Relaxed surfaces of SnSc2Te4 (Pnma)

Miller indices refer to the conventional cell with roughly a = 13.4 Å, b = 4.2 Å, c = 15.2 Å. A slab's termination, or an adsorbate's site, needn't be the most stable one. Unless it was free, the lattice is the bulk crystal's, which may come from another functional.

A (100) slab (8 Sc, 4 Sn and 16 Te atoms), relaxed in r2SCAN:
28
Lattice="4.1856 0 0 0 15.3028 0 0 0 27.6505" pbc="T T F"
Sn 3.139 8.158 7.068
Te 3.139 5.351 7.618
Te 3.139 0.591 8.791
Te 1.046 8.86 9.021
Sc 1.046 5.983 9.52
Sc 1.046 14.105 9.651
Te 3.139 12.099 9.808
Te 1.046 3.461 10.942
Sc 3.139 9.782 11.362
Sc 3.139 1.486 11.511
Te 3.139 6.801 11.567
Te 1.046 14.958 12.308
Te 1.046 10.319 13.234
Sn 1.046 5.233 13.339
Sn 3.139 12.884 14.312
Te 3.139 2.668 14.416
Te 3.139 7.306 15.342
Sc 1.046 9.137 16.14
Te 1.046 14.453 16.084
Sc 1.046 2.131 16.288
Te 3.139 11.112 16.708
Te 1.046 4.447 17.843
Sc 3.139 6.454 18
Sc 3.139 13.635 18.13
Te 3.139 1.209 18.629
Te 1.046 8.242 18.86
Te 1.046 13.003 20.032
Sn 1.046 0.507 20.582

A (001) slab (8 Sc, 4 Sn and 16 Te atoms), relaxed in r2SCAN with the first 16 atoms held:
28
Lattice="4.1856 0 0 0 13.4453 0 0 0 32.1685" pbc="T T F"
Te 1.046 1.687 11.656
Te 3.139 11.758 12.861
Te 3.139 7.922 13.376
Sc 3.139 1.114 13.545
Sc 1.046 5.911 14.045
Te 3.139 3.927 14.709
Sn 1.046 9.737 15.101
Te 1.046 0.482 15.522
Te 1.046 7.204 16.646
Sn 1.046 3.014 17.067
Te 3.139 10.65 17.46
Sc 1.046 12.634 18.124
Sc 3.139 7.837 18.624
Te 3.139 1.2 18.792
Te 3.139 5.035 19.307
Te 1.046 8.41 20.513
Sn 3.139 10.174 7.998
Te 3.139 12.819 8.873
Te 1.046 9.33 10.007
Sc 3.139 7.229 10.735
Sc 1.046 12.396 10.94
Te 1.046 5.389 11.084
Te 1.046 12.111 21.084
Sc 1.046 5.674 21.228
Sc 3.139 0.506 21.434
Te 1.046 2.607 22.162
Te 3.139 6.097 23.295
Sn 3.139 3.451 24.171

A (101) slab (16 Sc, 8 Sn and 32 Te atoms), relaxed in r2SCAN with the first 32 atoms held:
56
Lattice="4.1856 0 0 0 20.3704 0 0 0 34.951" pbc="T T F"
Te 3.139 11.492 12.045
Te 1.046 7.72 12.377
Sc 3.139 17.013 12.397
Te 3.139 4.289 12.504
Te 1.046 15.11 13.227
Sc 1.046 12.302 13.973
Te 1.046 1.358 14.123
Sc 3.139 3.188 15.193
Te 3.139 17.995 15.279
Sn 3.139 7.371 15.374
Te 1.046 9.865 15.598
Te 3.139 13.127 15.925
Sn 1.046 15.621 16.149
Te 1.046 4.996 16.244
Sc 1.046 19.803 16.331
Te 3.139 1.263 17.4
Sc 3.139 10.69 17.551
Te 3.139 7.882 18.296
Te 1.046 18.703 19.02
Sc 1.046 5.979 19.126
Te 3.139 15.272 19.147
Te 1.046 11.5 19.479
Sn 1.046 1.164 19.902
Te 3.139 4.182 19.942
Sc 1.046 14.231 20.824
Sc 3.139 17.635 20.8
Te 1.046 7.314 21.682
Sn 3.139 10.331 21.722
Te 3.139 20.366 22.145
Sc 3.139 5.517 22.498
Te 1.046 16.594 22.477
Te 3.139 13.163 22.604
Te 3.139 18.635 7.4
Te 1.046 9.909 8.829
Sc 1.046 17.226 8.869
Te 3.139 6.268 8.98
Te 1.046 2.041 9.419
Sc 3.139 20.357 9.575
Te 3.139 15.488 9.833
Sn 1.046 12.487 10.086
Sc 3.139 8.737 10.527
Sc 1.046 5.435 10.691
Te 1.046 18.836 11.242
Sn 3.139 1.599 11.922
Te 1.046 3.524 23.187
Te 1.046 10.348 24.023
Sc 1.046 0.718 24.241
Sn 3.139 16.666 25.142
Te 3.139 6.487 25.353
Sc 3.139 12.181 25.442
Te 1.046 18.661 25.857
Sn 1.046 3.928 26.02
Te 3.139 1.576 26.143
Sc 1.046 8.511 26.116
Te 1.046 13.949 26.225
Te 3.139 9.974 27.409

A (102) slab (16 Sc, 8 Sn and 32 Te atoms), relaxed in r2SCAN with the first 20 atoms held:
56
Lattice="4.1856 0 0 0 30.94 0 0 0 27.5784" pbc="T T F"
Sc 1.046 27.293 11.615
Te 1.046 14.58 11.822
Sc 1.046 19.432 11.835
Te 3.139 29.371 12.029
Sc 1.046 3.452 12.12
Sn 1.046 23.28 12.809
Te 3.139 11.379 13.063
Sn 3.139 8.414 13.153
Te 3.139 20.85 13.411
Te 3.139 2.02 13.478
Te 1.046 5.549 14.1
Te 1.046 17.659 14.167
Sn 1.046 30.095 14.426
Te 1.046 27.13 14.516
Sn 3.139 15.229 14.769
Sc 3.139 4.116 15.458
Te 1.046 9.137 15.55
Sc 3.139 19.076 15.743
Te 3.139 23.929 15.756
Sc 3.139 11.216 15.963
Te 1.046 24.413 7.33
Te 1.046 6.188 7.45
Te 1.046 15.45 7.768
Sn 3.139 3.833 8.171
Sn 1.046 18.22 8.252
Sc 3.139 23.546 8.881
Te 1.046 28.529 8.876
Te 3.139 12.088 9.06
Sc 3.139 7.297 9.196
Sc 3.139 30.396 9.451
Te 1.046 1.65 9.609
Sc 3.139 14.843 9.765
Te 1.046 21.759 10.159
Te 3.139 17.844 10.424
Te 1.046 8.773 10.619
Te 3.139 5.02 10.804
Sc 1.046 11.824 11.001
Te 3.139 25.246 11.283
Te 1.046 13.263 16.295
Sc 3.139 26.684 16.577
Te 1.046 2.549 16.774
Te 3.139 29.736 16.96
Te 1.046 20.664 17.154
Te 3.139 16.75 17.419
Sc 1.046 23.666 17.813
Te 3.139 5.919 17.97
Sc 1.046 8.113 18.128
Sc 1.046 0.272 18.383
Te 1.046 26.421 18.518
Te 3.139 9.98 18.703
Sc 1.046 14.962 18.698
Sn 3.139 20.288 19.326
Sn 1.046 3.736 19.407
Te 3.139 23.059 19.811
Te 3.139 1.381 20.129
Te 3.139 14.096 20.248

A (100) slab (16 Sc, 8 Sn and 32 Te atoms), relaxed in r2SCAN with the first 28 atoms held:
56
Lattice="8.3711 0 0 0 15.3028 0 0 0 29.0401" pbc="T T F"
Te 1.046 3.264 11.64
Te 5.232 3.264 11.64
Sc 3.139 9.438 11.971
Sc 7.325 9.438 11.971
Sc 3.139 1.286 12.273
Sc 7.325 1.286 12.273
Te 3.139 6.534 12.358
Te 7.325 6.534 12.358
Te 1.046 14.7 12.846
Te 5.232 14.7 12.846
Te 1.046 10.102 13.954
Te 5.232 10.102 13.954
Sn 1.046 4.809 14.173
Sn 5.232 4.809 14.173
Sn 3.139 12.46 14.867
Sn 7.325 12.46 14.867
Te 3.139 2.45 15.086
Te 7.325 2.45 15.086
Te 3.139 7.049 16.194
Te 7.325 7.049 16.194
Te 1.046 14.185 16.682
Te 5.232 14.185 16.682
Sc 1.046 8.938 16.767
Sc 5.232 8.938 16.767
Sc 1.046 1.786 17.07
Sc 5.232 1.786 17.07
Te 3.139 10.915 17.4
Te 7.325 10.915 17.4
Te 3.214 5.334 8.38
Te 7.247 5.269 8.421
Sn 3.069 10.036 8.425
Sn 5.21 3.135 8.549
Te 3.153 0.434 9.438
Te 7.33 0.554 9.395
Te 5.248 8.83 9.944
Te 1.024 8.666 9.977
Sc 1.067 5.76 10.231
Sc 0.958 13.993 10.186
Sc 5.331 13.984 10.186
Sc 5.214 6.024 10.319
Te 3.121 12.017 10.531
Te 7.344 11.979 10.503
Te 5.212 4.328 18.537
Te 1.065 4.365 18.509
Sc 7.343 13.676 18.721
Sc 3.118 13.411 18.809
Sc 3.228 6.342 18.854
Sc 7.225 6.332 18.854
Te 3.161 1.015 19.063
Te 7.309 1.179 19.096
Te 1.033 8.086 19.602
Te 5.227 8.205 19.645
Sn 7.346 10.787 20.491
Sn 1.117 2.385 20.615
Te 5.31 12.92 20.619
Te 0.972 12.986 20.661
